Relaxed point defects in ZnCuGaSe3 (I-42d)

Each is one defect in a periodic cell, named by the atoms that it adds and removes. Nearby atoms may have rearranged, and its site needn't be the most stable one. Unless it was free, the lattice is the bulk crystal's, which may come from another functional.

Se in place of one Zn atom (Cu16Ga16Se49Zn15, charge +1, atomic moments summing to 0.8 μB), relaxed in r2SCAN:
96
Lattice="0 11.2573 0 11.2573 5.6287 0 2.8143 -2.8143 -16.7455" pbc="T T T"
Zn 8.417 8.449 -16.741
Se 13.654 13.628 -16.309
Se 4.235 1.431 -15.346
Se 9.87 1.424 -15.327
Se 7.076 4.207 -15.312
Se 9.832 7.051 -15.317
Se 12.677 9.848 -15.311
Se 7.042 9.877 -15.328
Se 12.575 4.374 -15.163
Se 4.401 6.867 -15.125
Cu 8.466 11.273 -13.97
Cu 2.874 0.079 -13.913
Ga 5.648 2.806 -13.935
Ga 11.201 2.821 -13.856
Cu 2.819 5.569 -13.877
Cu 8.459 5.629 -13.943
Ga 11.253 8.448 -13.928
Ga 5.712 8.494 -13.868
Se 7.087 1.403 -12.565
Se 4.197 9.86 -12.551
Se 9.816 9.859 -12.569
Se 12.697 12.665 -12.55
Se 4.209 4.172 -12.515
Se 9.772 4.229 -12.506
Se 7.114 7.034 -12.531
Se 12.691 7.046 -12.546
Ga 5.64 0.014 -11.184
Ga 5.639 5.633 -11.179
Ga 11.251 5.629 -11.169
Cu 2.818 8.446 -11.177
Cu 8.473 8.457 -11.159
Ga 11.253 11.252 -11.182
Cu 2.81 2.797 -11.14
Cu 8.419 2.797 -11.137
Se 4.224 1.401 -9.792
Se 7.043 4.232 -9.791
Se 12.682 4.229 -9.811
Se 4.22 7.04 -9.815
Se 9.852 7.04 -9.791
Se 7.05 9.859 -9.813
Se 12.671 9.855 -9.803
Se 9.845 12.658 -9.798
Zn 2.814 0.004 -8.374
Zn 5.627 2.827 -8.369
Zn 2.818 5.64 -8.392
Zn 8.444 5.64 -8.37
Zn 5.635 8.449 -8.391
Zn 11.262 8.449 -8.368
Zn 8.441 11.259 -8.377
Zn 11.26 14.083 -8.388
Se 4.217 4.243 -6.956
Se 9.848 4.231 -6.953
Se 1.42 7.041 -6.967
Se 7.043 7.04 -6.951
Se 4.225 9.859 -6.957
Se 9.843 9.86 -6.955
Se 1.42 1.408 -6.946
Se 7.038 12.661 -6.949
Ga 2.817 2.835 -5.571
Cu 5.629 5.643 -5.601
Cu 11.259 5.634 -5.6
Ga 2.829 8.439 -5.58
Ga 8.451 8.448 -5.567
Cu 5.629 11.26 -5.589
Cu 11.265 11.264 -5.62
Ga 8.45 14.07 -5.574
Se 4.23 1.38 -4.208
Se 1.421 4.293 -4.222
Se 7.021 4.254 -4.218
Se 4.229 7.001 -4.198
Se 9.873 7.017 -4.209
Se 1.423 9.896 -4.22
Se 7.043 9.893 -4.2
Se 9.851 12.608 -4.216
Cu 8.4 5.685 -2.882
Ga 11.298 14.042 -2.898
Ga 5.628 2.819 -2.822
Cu 2.825 5.637 -2.809
Ga 5.631 8.454 -2.845
Ga 11.311 8.454 -2.844
Cu 2.812 11.304 -2.816
Cu 8.449 11.253 -2.809
Se 9.704 15.391 -1.606
Se 1.427 1.418 -1.494
Se 4.226 9.866 -1.454
Se 9.883 9.866 -1.458
Se 7.006 12.627 -1.451
Se 4.241 4.247 -1.445
Se 1.4 7.036 -1.445
Se 7.031 7.047 -1.443
Zn 2.795 2.813 -0.069
Zn 2.879 8.399 -0.056
Zn 8.418 8.516 -0.066
Zn 5.644 5.626 -0.01
Zn 11.248 11.266 -0.008
Zn 8.405 14.012 -0.004

Se in place of one Ga atom (Cu16Ga15Se49Zn16, charge +1), relaxed in r2SCAN:
96
Lattice="0 11.2573 0 11.2573 5.6287 0 2.8143 -2.8143 -16.7455" pbc="T T T"
Zn 5.621 0.007 -16.718
Zn 8.442 2.824 -16.726
Zn 14.064 2.82 -16.73
Zn 5.622 5.637 -16.733
Zn 11.258 5.641 -16.724
Zn 11.242 11.257 -16.723
Se 4.205 1.425 -15.317
Se 9.839 1.417 -15.309
Se 7.041 4.225 -15.313
Se 12.671 4.221 -15.31
Se 4.211 7.044 -15.314
Se 9.835 7.048 -15.316
Se 7.043 9.846 -15.315
Se 12.671 9.848 -15.314
Cu 2.822 -0.002 -13.958
Cu 2.817 5.627 -13.957
Cu 8.449 5.628 -13.954
Cu 8.445 11.255 -13.958
Ga 5.631 2.816 -13.93
Ga 11.262 2.813 -13.926
Ga 5.632 8.442 -13.928
Ga 11.26 8.44 -13.93
Se 7.077 1.405 -12.572
Se 4.186 4.224 -12.566
Se 9.814 4.218 -12.564
Se 7.076 7.032 -12.566
Se 12.703 7.026 -12.569
Se 4.184 9.847 -12.565
Se 9.813 9.848 -12.57
Se 12.709 12.663 -12.566
Ga 5.634 -0.004 -11.213
Cu 2.818 2.806 -11.195
Cu 8.438 2.813 -11.186
Ga 5.632 5.628 -11.204
Ga 11.26 5.621 -11.203
Cu 2.817 8.439 -11.178
Cu 8.453 8.434 -11.187
Ga 11.262 11.251 -11.214
Se 4.23 1.418 -9.828
Se 7.048 4.229 -9.818
Se 12.679 4.221 -9.803
Se 4.208 7.025 -9.805
Se 9.848 7.026 -9.817
Se 12.664 9.831 -9.831
Se 7.056 9.85 -9.831
Se 9.837 12.653 -9.831
Zn 2.809 0.041 -8.417
Zn 5.636 2.827 -8.398
Zn 2.828 5.574 -8.419
Zn 8.444 5.634 -8.398
Zn 5.663 8.423 -8.418
Zn 11.253 8.436 -8.395
Zn 8.442 11.259 -8.403
Zn 11.214 14.089 -8.418
Se 1.41 1.402 -6.95
Se 9.85 4.245 -6.95
Se 1.279 6.89 -7.036
Se 9.821 9.837 -6.964
Se 4.354 9.992 -7.038
Se 7.062 12.679 -6.964
Se 4.221 4.22 -6.945
Se 7.036 7.016 -6.948
Ga 2.812 2.811 -5.561
Cu 5.651 5.602 -5.568
Cu 11.232 5.66 -5.569
Se 2.801 8.433 -5.591
Ga 8.428 8.434 -5.559
Cu 11.216 11.202 -5.581
Cu 5.666 11.315 -5.585
Ga 8.457 14.08 -5.563
Se 4.227 1.385 -4.181
Se 1.402 4.243 -4.183
Se 7.057 4.25 -4.176
Se 9.828 7.007 -4.174
Se 7.03 9.885 -4.194
Se 9.853 12.63 -4.193
Se 4.312 6.85 -4.082
Se 1.309 10.033 -4.085
Ga 5.645 2.811 -2.806
Cu 2.815 5.581 -2.757
Cu 8.443 5.627 -2.777
Ga 5.662 8.445 -2.785
Ga 11.242 8.445 -2.808
Cu 2.817 11.295 -2.765
Cu 8.442 11.255 -2.805
Ga 11.222 14.066 -2.783
Se 1.391 1.416 -1.416
Se 4.242 4.211 -1.409
Se 1.406 7.034 -1.435
Se 7.046 7.023 -1.412
Se 4.224 9.851 -1.435
Se 9.845 9.861 -1.43
Se 7.04 12.652 -1.429
Se 9.839 15.49 -1.41
Zn 5.623 11.264 -0.001
Zn 11.247 11.266 -0.003

Cu in place of one Se atom (Cu17Ga16Se47Zn16, charge +1), relaxed in r2SCAN:
96
Lattice="0 11.2573 0 11.2573 5.6287 0 2.8143 -2.8143 -16.7455" pbc="T T T"
Zn 2.841 2.794 -16.734
Zn 5.653 5.62 -16.743
Zn 8.425 8.444 -16.722
Se 4.255 1.378 -15.287
Se 9.839 1.401 -15.312
Se 7.05 4.203 -15.305
Se 12.693 4.179 -15.308
Se 4.23 7.048 -15.31
Se 9.854 7.039 -15.307
Se 7.02 9.838 -15.274
Se 12.68 9.833 -15.328
Cu 2.644 0.142 -14.073
Cu 2.843 5.611 -14.007
Cu 8.436 5.636 -13.958
Ga 5.647 2.815 -13.896
Ga 11.228 2.81 -13.93
Ga 11.267 8.449 -13.934
Cu 8.427 11.255 -13.939
Ga 5.53 8.523 -13.839
Se 4.182 4.225 -12.559
Se 9.787 4.216 -12.559
Se 7.056 7.065 -12.579
Se 9.828 9.849 -12.56
Cu 3.943 9.854 -12.568
Se 12.717 12.648 -12.615
Se 7.054 1.381 -12.538
Se 12.713 7.055 -12.503
Ga 5.529 11.166 -11.286
Cu 8.431 2.8 -11.157
Ga 5.648 5.631 -11.216
Ga 11.223 5.628 -11.19
Cu 8.436 8.44 -11.171
Ga 11.266 11.251 -11.188
Cu 2.845 2.839 -11.116
Cu 2.655 8.309 -11.049
Se 4.225 1.389 -9.815
Se 7.048 4.24 -9.811
Se 12.698 4.268 -9.816
Se 9.848 7.042 -9.8
Se 4.249 7.06 -9.822
Se 7.025 9.863 -9.841
Se 12.681 9.869 -9.795
Se 9.865 12.666 -9.813
Zn 5.64 2.818 -8.389
Zn 8.446 5.64 -8.364
Zn 2.826 5.652 -8.374
Zn 5.658 8.476 -8.363
Zn 11.261 8.456 -8.359
Zn 8.435 11.267 -8.4
Zn 11.279 14.066 -8.373
Zn 2.848 0.037 -8.343
Se 4.227 4.235 -6.961
Se 9.862 4.228 -6.958
Se 9.832 9.866 -6.955
Se 7.045 12.66 -6.955
Se 1.408 1.403 -6.936
Se 1.421 7.03 -6.937
Se 7.037 7.031 -6.941
Se 4.223 9.859 -6.933
Ga 2.822 2.824 -5.559
Cu 5.629 5.624 -5.574
Cu 11.258 5.623 -5.572
Ga 8.444 8.444 -5.555
Cu 5.638 11.263 -5.578
Cu 11.251 11.254 -5.586
Ga 8.451 14.071 -5.562
Ga 2.822 8.446 -5.541
Se 4.226 1.374 -4.193
Se 1.405 4.26 -4.194
Se 7.043 4.255 -4.191
Se 4.232 6.998 -4.18
Se 9.855 7.001 -4.189
Se 1.408 9.884 -4.179
Se 7.041 9.889 -4.185
Se 9.851 12.623 -4.184
Ga 5.633 2.811 -2.822
Cu 2.814 5.624 -2.804
Cu 8.448 5.627 -2.804
Ga 5.641 8.443 -2.814
Ga 11.265 8.44 -2.821
Cu 2.826 11.255 -2.803
Cu 8.439 11.261 -2.79
Ga 11.264 14.062 -2.814
Se 1.417 1.402 -1.438
Se 4.23 4.23 -1.436
Se 1.416 7.023 -1.417
Se 7.048 7.025 -1.423
Se 4.233 9.857 -1.424
Se 9.867 9.861 -1.426
Se 7.02 12.651 -1.417
Se 9.854 15.482 -1.433
Zn 2.852 2.79 -0.012
Zn 5.636 5.623 -0.009
Zn 8.452 8.455 -0.008
Zn 0.039 11.226 -0.031
Zn 8.441 14.071 -0.011

Cu in place of one Se atom (Cu17Ga16Se47Zn16, charge -1), relaxed in r2SCAN:
96
Lattice="0 11.2573 0 11.2573 5.6287 0 2.8143 -2.8143 -16.7455" pbc="T T T"
Zn 5.706 -0.074 -16.71
Zn 2.84 2.78 -16.716
Zn 8.469 2.785 -16.73
Zn 11.286 5.612 -16.717
Zn 8.409 8.464 -16.688
Zn 11.265 11.237 -16.741
Se 4.223 6.858 -15.485
Se 4.277 1.383 -15.299
Se 9.844 1.372 -15.292
Se 7.072 4.188 -15.324
Se 12.727 4.165 -15.308
Se 9.857 7.022 -15.309
Se 12.672 9.811 -15.318
Se 6.973 9.75 -15.243
Cu 2.676 0.156 -14.066
Cu 2.851 5.593 -13.998
Ga 5.694 2.797 -13.882
Ga 11.259 2.802 -13.925
Cu 8.44 5.628 -13.948
Ga 11.243 8.445 -13.916
Cu 8.353 11.247 -13.947
Ga 5.238 8.397 -13.835
Se 4.212 4.223 -12.559
Se 9.835 4.223 -12.56
Se 7.045 7.04 -12.616
Cu 3.989 9.854 -12.568
Se 9.793 9.852 -12.563
Se 12.721 12.626 -12.604
Se 7.043 1.396 -12.497
Se 12.725 7.084 -12.511
Ga 5.226 0.042 -11.275
Cu 8.437 2.819 -11.175
Ga 5.691 5.641 -11.229
Ga 11.262 5.645 -11.195
Cu 8.366 8.452 -11.176
Ga 11.245 11.253 -11.205
Cu 2.861 2.857 -11.117
Cu 2.686 8.304 -11.057
Se 6.965 9.937 -9.881
Se 7.064 4.246 -9.789
Se 12.721 4.282 -9.806
Se 4.266 7.054 -9.818
Se 9.843 7.068 -9.825
Se 12.671 9.893 -9.803
Se 9.863 12.679 -9.812
Se 4.218 1.586 -9.624
Zn 2.829 5.666 -8.396
Zn 8.463 5.659 -8.389
Zn 5.698 8.508 -8.409
Zn 11.263 8.469 -8.385
Zn 8.397 11.244 -8.449
Zn 11.279 14.094 -8.398
Zn 2.862 0.08 -8.341
Zn 5.671 2.918 -8.269
Se 9.86 4.241 -6.955
Se 9.835 9.882 -6.971
Se 1.389 1.416 -6.924
Se 4.203 4.309 -6.89
Se 1.426 7.055 -6.948
Se 7.061 7.052 -6.948
Se 4.233 9.863 -6.942
Se 7.071 12.666 -6.935
Ga 2.817 2.827 -5.561
Cu 11.255 5.623 -5.563
Cu 5.663 5.673 -5.559
Ga 2.839 8.455 -5.551
Ga 8.464 8.46 -5.564
Cu 5.644 11.266 -5.584
Cu 11.264 11.261 -5.608
Ga 8.467 14.071 -5.562
Se 4.23 1.377 -4.197
Se 1.402 4.257 -4.199
Se 7.047 4.252 -4.197
Se 4.241 7.012 -4.168
Se 9.853 7.004 -4.182
Se 1.415 9.884 -4.178
Se 7.054 9.893 -4.188
Se 9.864 12.62 -4.193
Ga 5.649 2.804 -2.818
Cu 2.851 5.582 -2.818
Cu 8.439 5.629 -2.807
Ga 11.276 8.434 -2.811
Ga 5.658 8.452 -2.806
Cu 2.83 11.258 -2.796
Cu 8.46 11.255 -2.787
Ga 11.271 14.05 -2.817
Se 1.398 6.948 -1.48
Se 9.836 15.46 -1.459
Se 1.41 1.39 -1.425
Se 4.247 4.204 -1.423
Se 7.053 7.02 -1.414
Se 9.867 9.841 -1.419
Se 4.253 9.853 -1.436
Se 7.03 12.637 -1.42
Zn 2.862 8.337 -0.095
Zn 0.039 11.166 -0.027

Cu in place of one Se atom (Cu17Ga16Se47Zn16, charge -3), loosely relaxed in r2SCAN:
96
Lattice="0 11.2573 0 11.2573 5.6287 0 2.8143 -2.8143 -16.7455" pbc="T T T"
Zn 14.045 2.849 -16.715
Zn 8.387 8.548 -16.723
Zn 11.366 11.167 -16.688
Zn 5.059 0.283 -16.512
Cu 5.475 2.674 -16.273
Zn 3.052 1.731 -16.062
Se 7.097 4.271 -15.353
Se 9.843 7.104 -15.351
Se 12.834 9.651 -15.38
Se 6.877 9.962 -15.386
Se 9.84 1.335 -15.344
Se 12.679 4.272 -15.255
Se 4.207 7.036 -15.33
Cu 3.088 0.268 -14.131
Ga 4.844 2.101 -13.994
Ga 11.223 2.8 -13.986
Cu 2.796 5.563 -13.982
Cu 8.481 5.696 -13.965
Ga 5.608 8.472 -13.974
Ga 11.323 8.456 -13.956
Cu 8.362 11.233 -13.956
Se 7.017 1.399 -12.582
Se 4.191 4.24 -12.555
Se 9.788 4.224 -12.576
Se 12.703 7.005 -12.557
Se 7.051 7.072 -12.584
Se 9.823 9.849 -12.606
Se 4.164 9.909 -12.607
Se 12.693 12.657 -12.608
Cu 8.388 2.813 -11.215
Cu 2.807 2.855 -11.192
Ga 5.562 5.641 -11.243
Ga 11.232 5.646 -11.21
Cu 2.797 8.472 -11.238
Cu 8.455 8.454 -11.205
Ga 5.691 11.253 -11.215
Ga 11.259 11.259 -11.238
Se 4.225 1.397 -9.821
Se 12.663 4.226 -9.815
Se 7.02 4.253 -9.823
Se 9.818 7.049 -9.783
Se 4.199 7.094 -9.803
Se 7.045 9.825 -9.787
Se 12.651 9.867 -9.797
Se 9.838 12.667 -9.841
Zn 2.823 0.009 -8.399
Zn 5.63 2.821 -8.403
Zn 8.414 5.629 -8.385
Zn 2.824 5.654 -8.402
Zn 5.607 8.454 -8.357
Zn 11.245 8.457 -8.371
Zn 8.449 11.266 -8.404
Zn 11.269 14.045 -8.402
Se 1.428 1.418 -6.951
Se 4.217 4.239 -6.956
Se 9.868 4.233 -6.985
Se 7.064 12.673 -6.956
Se 1.42 7.027 -6.936
Se 7.028 7.034 -6.931
Se 4.212 9.876 -6.921
Se 9.84 9.874 -6.934
Cu 5.613 5.632 -5.56
Cu 11.273 5.624 -5.604
Cu 5.656 11.271 -5.574
Cu 11.27 11.256 -5.55
Ga 8.496 14.076 -5.565
Ga 2.818 2.838 -5.533
Ga 2.816 8.446 -5.523
Ga 8.442 8.444 -5.547
Se 4.258 1.401 -4.201
Se 1.422 4.269 -4.15
Se 7.084 4.264 -4.23
Se 9.867 6.998 -4.214
Se 1.412 9.907 -4.181
Se 7.058 9.896 -4.173
Se 9.876 12.647 -4.164
Se 4.219 6.999 -4.145
Ga 5.676 2.861 -2.805
Cu 8.468 5.625 -2.806
Ga 11.237 8.436 -2.786
Ga 5.649 8.451 -2.785
Cu 8.488 11.248 -2.761
Cu 2.83 11.3 -2.813
Cu 2.822 5.655 -2.659
Ga 11.326 14.058 -2.737
Se 4.243 9.911 -1.457
Se 1.391 1.389 -1.442
Se 4.24 4.163 -1.404
Se 7.073 7.03 -1.44
Se 9.933 9.89 -1.396
Se 7.063 12.658 -1.427
Se 9.853 15.488 -1.411
Se 1.352 6.978 -1.309
Zn 5.614 5.644 -0.007
Zn 2.864 8.434 -0.033
Zn 8.478 8.478 -0.023

Cu in place of one Se atom (Cu17Ga16Se47Zn16, charge -2, atomic moments summing to 0.6 μB), loosely relaxed in r2SCAN:
96
Lattice="0 11.2573 0 11.2573 5.6287 0 2.8143 -2.8143 -16.7455" pbc="T T T"
Zn 2.827 -2.765 -16.714
Zn 8.477 2.857 -16.737
Zn 8.41 8.53 -16.721
Zn 11.39 11.179 -16.662
Cu 5.428 2.638 -16.182
Zn 3.182 1.637 -16.107
Se 7.031 4.204 -15.352
Se 12.816 9.636 -15.375
Se 6.911 9.965 -15.398
Se 9.879 1.38 -15.333
Se 12.72 4.31 -15.258
Se 4.208 7.035 -15.329
Se 9.819 7.073 -15.332
Cu 2.969 0.275 -14
Ga 11.253 2.837 -13.957
Cu 2.762 5.573 -14.004
Cu 8.421 5.667 -13.96
Ga 5.601 8.485 -13.988
Ga 11.274 8.486 -13.958
Cu 8.368 11.283 -13.975
Ga 4.724 2.052 -13.874
Se 6.948 1.402 -12.614
Se 4.151 4.242 -12.568
Se 9.768 4.221 -12.581
Se 7.034 7.074 -12.591
Se 4.162 9.898 -12.592
Se 9.785 9.877 -12.604
Se 12.694 12.663 -12.604
Se 12.627 7.051 -12.512
Ga 5.564 5.628 -11.251
Cu 8.349 2.797 -11.242
Cu 2.803 2.856 -11.174
Ga 11.194 5.634 -11.194
Cu 8.445 8.448 -11.209
Cu 2.794 8.466 -11.229
Ga 5.676 11.242 -11.194
Ga 11.242 11.268 -11.237
Se 9.818 12.68 -9.852
Se 4.216 1.398 -9.816
Se 7.011 4.246 -9.831
Se 12.651 4.232 -9.823
Se 9.803 7.046 -9.78
Se 4.199 7.078 -9.818
Se 7.044 9.822 -9.786
Se 12.635 9.879 -9.796
Zn 2.815 0.008 -8.396
Zn 5.625 2.819 -8.398
Zn 8.398 5.625 -8.38
Zn 2.819 5.654 -8.403
Zn 5.603 8.444 -8.361
Zn 11.242 8.456 -8.369
Zn 8.449 11.268 -8.404
Zn 11.26 14.052 -8.402
Se 4.213 4.241 -6.957
Se 9.86 4.234 -6.981
Se 7.063 12.671 -6.955
Se 1.423 1.415 -6.949
Se 1.42 7.034 -6.942
Se 7.026 7.037 -6.926
Se 4.215 9.876 -6.928
Se 9.842 9.878 -6.936
Cu 5.615 5.627 -5.562
Cu 11.269 5.621 -5.6
Cu 5.668 11.258 -5.573
Cu 11.276 11.26 -5.556
Ga 8.501 14.067 -5.564
Ga 2.82 2.835 -5.539
Ga 8.446 8.448 -5.549
Ga 2.816 8.453 -5.533
Se 4.26 1.391 -4.202
Se 1.43 4.273 -4.155
Se 7.091 4.261 -4.23
Se 4.225 7.009 -4.163
Se 9.866 6.998 -4.207
Se 1.408 9.9 -4.179
Se 7.08 9.903 -4.159
Se 9.886 12.643 -4.157
Ga 5.715 2.82 -2.835
Cu 8.474 5.617 -2.8
Ga 11.242 8.443 -2.803
Ga 5.65 8.458 -2.797
Cu 2.843 11.275 -2.818
Cu 2.815 5.679 -2.688
Cu 8.516 11.246 -2.738
Ga 11.325 14.056 -2.732
Se 1.415 1.396 -1.463
Se 4.324 4.219 -1.478
Se 7.084 7.046 -1.446
Se 4.254 9.903 -1.445
Se 7.084 12.662 -1.41
Se 9.872 15.5 -1.396
Se 1.361 6.98 -1.311
Se 9.975 9.88 -1.349
Zn 2.536 3.095 -0.027
Zn 2.86 8.436 -0.04
Zn 8.469 8.486 -0.017

Cu in place of one Ga atom (Cu17Ga15Se48Zn16, charge -2), relaxed in r2SCAN:
96
Lattice="0 11.2573 0 11.2573 5.6287 0 2.8143 -2.8143 -16.7455" pbc="T T T"
Se 4.211 1.422 -15.317
Se 9.838 1.416 -15.309
Se 7.041 4.221 -15.329
Se 12.676 4.219 -15.308
Se 4.209 7.049 -15.324
Se 9.846 7.045 -15.323
Se 7.04 9.842 -15.319
Se 12.669 9.846 -15.323
Cu 2.814 5.631 -13.959
Cu 8.448 5.626 -13.962
Cu 8.441 11.253 -13.954
Cu 2.828 -0.002 -13.948
Ga 5.632 2.821 -13.934
Ga 11.262 2.812 -13.923
Ga 5.63 8.44 -13.928
Ga 11.264 8.44 -13.931
Se 7.069 1.406 -12.569
Se 4.192 4.229 -12.565
Se 9.818 4.224 -12.561
Se 7.072 7.026 -12.565
Se 12.701 7.028 -12.562
Se 4.193 9.846 -12.554
Se 9.818 9.846 -12.567
Se 12.702 12.659 -12.556
Ga 5.632 0.005 -11.175
Cu 2.819 2.814 -11.182
Cu 8.439 2.814 -11.175
Ga 5.622 5.637 -11.167
Ga 11.264 5.62 -11.166
Cu 2.815 8.44 -11.154
Cu 8.448 8.434 -11.177
Ga 11.253 11.25 -11.175
Se 4.22 1.418 -9.813
Se 7.045 4.224 -9.802
Se 12.675 4.231 -9.797
Se 4.216 7.027 -9.791
Se 9.841 7.029 -9.796
Se 12.668 9.837 -9.817
Se 7.054 9.851 -9.821
Se 9.839 12.664 -9.815
Zn 11.262 8.442 -8.351
Zn 8.442 11.261 -8.376
Zn 2.884 -0.036 -8.336
Zn 5.622 2.82 -8.348
Zn 8.439 5.628 -8.343
Zn 2.743 5.667 -8.338
Zn 5.575 8.518 -8.336
Zn 11.316 14.003 -8.334
Se 9.866 4.224 -6.958
Se 7.019 7.032 -6.956
Se 1.419 1.392 -6.947
Se 4.208 4.238 -6.946
Se 1.43 7.041 -6.923
Se 4.197 9.842 -6.924
Se 9.828 9.851 -6.943
Se 7.057 12.667 -6.94
Ga 2.814 2.813 -5.557
Cu 5.616 5.643 -5.553
Cu 11.27 5.612 -5.556
Ga 8.408 8.444 -5.555
Cu 5.615 11.24 -5.627
Cu 11.27 11.271 -5.627
Ga 8.482 14.069 -5.553
Cu 2.812 8.443 -5.542
Se 4.221 1.351 -4.193
Se 7.047 4.248 -4.199
Se 1.407 4.269 -4.19
Se 4.202 7.001 -4.211
Se 9.84 7.004 -4.201
Se 1.425 9.883 -4.209
Se 7.017 9.885 -4.184
Se 9.87 12.624 -4.181
Ga 5.583 8.365 -2.88
Ga 11.302 14.145 -2.878
Ga 5.625 2.807 -2.845
Cu 2.849 5.641 -2.81
Cu 8.443 5.627 -2.803
Ga 11.258 8.444 -2.844
Cu 2.785 11.239 -2.81
Cu 8.441 11.254 -2.813
Se 1.398 7.035 -1.451
Se 1.398 1.411 -1.429
Se 4.233 4.214 -1.426
Se 7.044 7.033 -1.425
Se 4.229 9.843 -1.447
Se 9.857 9.858 -1.434
Se 7.025 12.653 -1.435
Se 9.839 15.478 -1.423
Zn 2.807 2.82 -0.008
Zn 0.01 5.646 -0.03
Zn 5.636 5.634 -0.024
Zn 11.24 5.633 -0.026
Zn 2.802 8.449 -0.035
Zn 8.446 8.441 -0.013
Zn 5.61 11.243 -0.028
Zn 8.429 14.078 -0.013

Cu in place of one Ga atom (Cu17Ga15Se48Zn16, charge -1, atomic moments summing to 0.9 μB), relaxed in r2SCAN:
96
Lattice="0 11.2573 0 11.2573 5.6287 0 2.8143 -2.8143 -16.7455" pbc="T T T"
Zn 5.622 0.007 -16.743
Se 4.207 1.421 -15.318
Se 9.839 1.417 -15.315
Se 7.042 4.222 -15.329
Se 12.674 4.221 -15.314
Se 4.209 7.047 -15.325
Se 9.841 7.048 -15.323
Se 7.043 9.843 -15.32
Se 12.668 9.845 -15.323
Cu 2.815 5.63 -13.958
Cu 8.448 5.627 -13.959
Cu 8.445 11.254 -13.955
Cu 2.824 -0.002 -13.948
Ga 5.633 2.82 -13.933
Ga 11.263 2.813 -13.923
Ga 5.63 8.441 -13.928
Ga 11.263 8.439 -13.929
Se 7.073 1.408 -12.57
Se 4.19 4.226 -12.564
Se 9.817 4.222 -12.562
Se 7.072 7.028 -12.565
Se 12.701 7.028 -12.56
Se 4.191 9.847 -12.555
Se 9.817 9.845 -12.568
Se 12.701 12.658 -12.558
Ga 5.633 0.006 -11.183
Cu 2.819 2.813 -11.18
Cu 8.44 2.815 -11.176
Ga 5.622 5.637 -11.174
Ga 11.261 5.619 -11.172
Cu 2.814 8.44 -11.16
Cu 8.448 8.434 -11.179
Ga 11.253 11.248 -11.182
Se 4.215 1.411 -9.807
Se 7.047 4.227 -9.804
Se 12.673 4.226 -9.797
Se 4.215 7.03 -9.793
Se 9.84 7.029 -9.799
Se 12.673 9.842 -9.812
Se 7.055 9.853 -9.823
Se 9.839 12.662 -9.817
Zn 5.623 2.823 -8.366
Zn 8.441 5.63 -8.354
Zn 11.26 8.441 -8.366
Zn 5.587 8.512 -8.356
Zn 8.442 11.261 -8.384
Zn 2.877 -0.045 -8.343
Zn 2.747 5.675 -8.346
Zn 11.304 14.006 -8.35
Se 9.865 4.224 -6.954
Se 7.02 7.032 -6.953
Se 1.423 1.39 -6.95
Se 4.203 4.239 -6.95
Se 1.411 7.041 -6.921
Se 4.218 9.84 -6.925
Se 9.831 9.848 -6.945
Se 7.051 12.668 -6.947
Ga 2.816 2.811 -5.562
Cu 11.292 5.595 -5.552
Cu 5.596 5.656 -5.551
Cu 2.815 8.441 -5.558
Ga 8.429 8.431 -5.564
Cu 5.626 11.239 -5.619
Cu 11.26 11.271 -5.616
Ga 8.46 14.077 -5.566
Se 4.221 1.35 -4.195
Se 1.409 4.27 -4.194
Se 7.029 4.266 -4.194
Se 4.2 7.03 -4.186
Se 9.861 6.983 -4.194
Se 1.432 9.852 -4.185
Se 7.041 9.883 -4.193
Se 9.848 12.628 -4.189
Ga 5.611 8.403 -2.856
Ga 11.276 14.114 -2.854
Ga 5.62 2.805 -2.839
Cu 2.853 5.645 -2.806
Cu 8.444 5.627 -2.797
Ga 11.264 8.446 -2.837
Cu 2.777 11.236 -2.804
Cu 8.443 11.255 -2.805
Se 1.402 1.408 -1.43
Se 4.228 4.219 -1.43
Se 1.395 7.029 -1.445
Se 7.043 7.032 -1.43
Se 4.23 9.851 -1.441
Se 9.855 9.852 -1.438
Se 7.03 12.66 -1.439
Se 9.842 15.481 -1.427
Zn 5.635 5.635 -0.017
Zn 11.242 5.634 -0.018
Zn 2.802 8.448 -0.026
Zn 8.441 8.446 -0.005
Zn 5.618 11.255 -0.024
Zn 11.257 11.267 -0.022
Zn 8.433 14.078 -0.006
